Relaxed structures: PbCdBr2I2

Shear strain was applied to PbCdBr2I2 between [010] and [001]. The strain is the decrease of the right angle between them, in hundredths of a radian. Indices refer to the conventional cell of the ordered crystal (C2/m). Only the atoms relaxed in the strained cells.

PbCdBr2I2 (C2/m), relaxed in LDA (VASP):
{"group": "C2/m", "cell": {"a": 14.694, "b": 4.215, "c": 7.419, "beta": 119.55}, "sites": [["Br", "4i", 0.1239, 0.5, 0.3111], ["Cd", "2d", 0, 0.5, 0.5], ["I", "4i", 0.1376, 0, 0.7769], ["Pb", "2a", 0, 0, 0]]}

PbCdBr2I2 (C2/m), +1.12% shear strain between [010] and [001], relaxed in HSE06+D3 (VASP):
{"group": "P-1", "cell": {"a": 4.33, "b": 7.612, "c": 7.996, "alpha": 117.35, "beta": 105.4, "gamma": 90.64}, "sites": [["Br", "2i", 0.3821, 0.6987, 0.7682], ["Cd", "1e", 0.5, 0.5, 0], ["I", "2i", 0.1311, 0.7707, 0.261], ["Pb", "1a", 0, 0, 0]]}

PbCdBr2I2 (C2/m), +1.12% shear strain between [010] and [001], relaxed in rVV10 (our DFT code):
{"group": "P-1", "cell": {"a": 4.346, "b": 7.65, "c": 7.814, "alpha": 118.38, "beta": 105.83, "gamma": 90.64}, "sites": [["Br", "2i", 0.3728, 0.6896, 0.7497], ["Cd", "1e", 0.5, 0.5, 0], ["I", "2i", 0.1391, 0.7788, 0.2772], ["Pb", "1a", 0, 0, 0]]}

PbCdBr2I2 (C2/m), +1.12% shear strain between [010] and [001], relaxed in r2SCAN+D3(BJ) (our DFT code):
{"group": "P-1", "cell": {"a": 4.3, "b": 7.573, "c": 7.88, "alpha": 117.48, "beta": 105.52, "gamma": 90.64}, "sites": [["Br", "2i", 0.3786, 0.6947, 0.7612], ["Cd", "1e", 0.5, 0.5, 0], ["I", "2i", 0.1345, 0.7731, 0.2674], ["Pb", "1a", 0, 0, 0]]}

PbCdBr2I2 (C2/m), +1.12% shear strain between [010] and [001], relaxed in LDA (CP2K):
{"group": "P-1", "cell": {"a": 4.219, "b": 7.38, "c": 7.664, "alpha": 117.81, "beta": 105.66, "gamma": 90.64}, "sites": [["Br", "2i", 0.3738, 0.6929, 0.7518], ["Cd", "1e", 0.5, 0.5, 0], ["I", "2i", 0.1387, 0.7786, 0.2751], ["Pb", "1a", 0, 0, 0]]}

PbCdBr2I2 (C2/m), +2.25% shear strain between [010] and [001], relaxed in HSE06+D3 (VASP):
{"group": "P-1", "cell": {"a": 4.33, "b": 7.613, "c": 7.985, "alpha": 117.2, "beta": 105.11, "gamma": 91.29}, "sites": [["Br", "2i", 0.38, 0.6987, 0.7681], ["Cd", "1e", 0.5, 0.5, 0], ["I", "2i", 0.1314, 0.7708, 0.261], ["Pb", "1a", 0, 0, 0]]}

PbCdBr2I2 (C2/m), +2.25% shear strain between [010] and [001], relaxed in rVV10 (our DFT code):
{"group": "P-1", "cell": {"a": 4.347, "b": 7.65, "c": 7.802, "alpha": 118.23, "beta": 105.53, "gamma": 91.29}, "sites": [["Br", "2i", 0.3708, 0.6896, 0.7496], ["Cd", "1e", 0.5, 0.5, 0], ["I", "2i", 0.1394, 0.7789, 0.2772], ["Pb", "1a", 0, 0, 0]]}

PbCdBr2I2 (C2/m), +2.25% shear strain between [010] and [001], relaxed in r2SCAN+D3(BJ) (our DFT code):
{"group": "P-1", "cell": {"a": 4.3, "b": 7.573, "c": 7.869, "alpha": 117.33, "beta": 105.23, "gamma": 91.29}, "sites": [["Br", "2i", 0.3766, 0.6947, 0.7612], ["Cd", "1e", 0.5, 0.5, 0], ["I", "2i", 0.1353, 0.7732, 0.2674], ["Pb", "1a", 0, 0, 0]]}

PbCdBr2I2 (C2/m), +2.25% shear strain between [010] and [001], relaxed in LDA (CP2K):
{"group": "P-1", "cell": {"a": 4.219, "b": 7.38, "c": 7.653, "alpha": 117.65, "beta": 105.37, "gamma": 91.29}, "sites": [["Br", "2i", 0.3716, 0.6929, 0.7518], ["Cd", "1e", 0.5, 0.5, 0], ["I", "2i", 0.1398, 0.7787, 0.2751], ["Pb", "1a", 0, 0, 0]]}

PbCdBr2I2 (C2/m), +3.38% shear strain between [010] and [001], relaxed in HSE06+D3 (VASP):
{"group": "P-1", "cell": {"a": 4.33, "b": 7.613, "c": 7.974, "alpha": 117.04, "beta": 104.82, "gamma": 91.94}, "sites": [["Br", "2i", 0.3779, 0.6987, 0.7681], ["Cd", "1e", 0.5, 0.5, 0], ["I", "2i", 0.1318, 0.7709, 0.261], ["Pb", "1a", 0, 0, 0]]}

PbCdBr2I2 (C2/m), +3.38% shear strain between [010] and [001], relaxed in rVV10 (our DFT code):
{"group": "P-1", "cell": {"a": 4.347, "b": 7.651, "c": 7.79, "alpha": 118.07, "beta": 105.23, "gamma": 91.94}, "sites": [["Br", "2i", 0.3687, 0.6896, 0.7496], ["Cd", "1e", 0.5, 0.5, 0], ["I", "2i", 0.1399, 0.779, 0.2772], ["Pb", "1a", 0, 0, 0]]}

PbCdBr2I2 (C2/m), +3.38% shear strain between [010] and [001], relaxed in r2SCAN+D3(BJ) (our DFT code):
{"group": "P-1", "cell": {"a": 4.301, "b": 7.574, "c": 7.858, "alpha": 117.17, "beta": 104.94, "gamma": 91.94}, "sites": [["Br", "2i", 0.3746, 0.6947, 0.7611], ["Cd", "1e", 0.5, 0.5, 0], ["I", "2i", 0.1361, 0.7733, 0.2673], ["Pb", "1a", 0, 0, 0]]}

PbCdBr2I2 (C2/m), +3.38% shear strain between [010] and [001], relaxed in LDA (VASP):
{"group": "P-1", "cell": {"a": 4.216, "b": 7.42, "c": 7.61, "alpha": 117.83, "beta": 105.12, "gamma": 91.94}, "sites": [["Br", "2i", 0.3692, 0.6888, 0.7521], ["Cd", "1e", 0.5, 0.5, 0], ["I", "2i", 0.1408, 0.7771, 0.2752], ["Pb", "1a", 0, 0, 0]]}
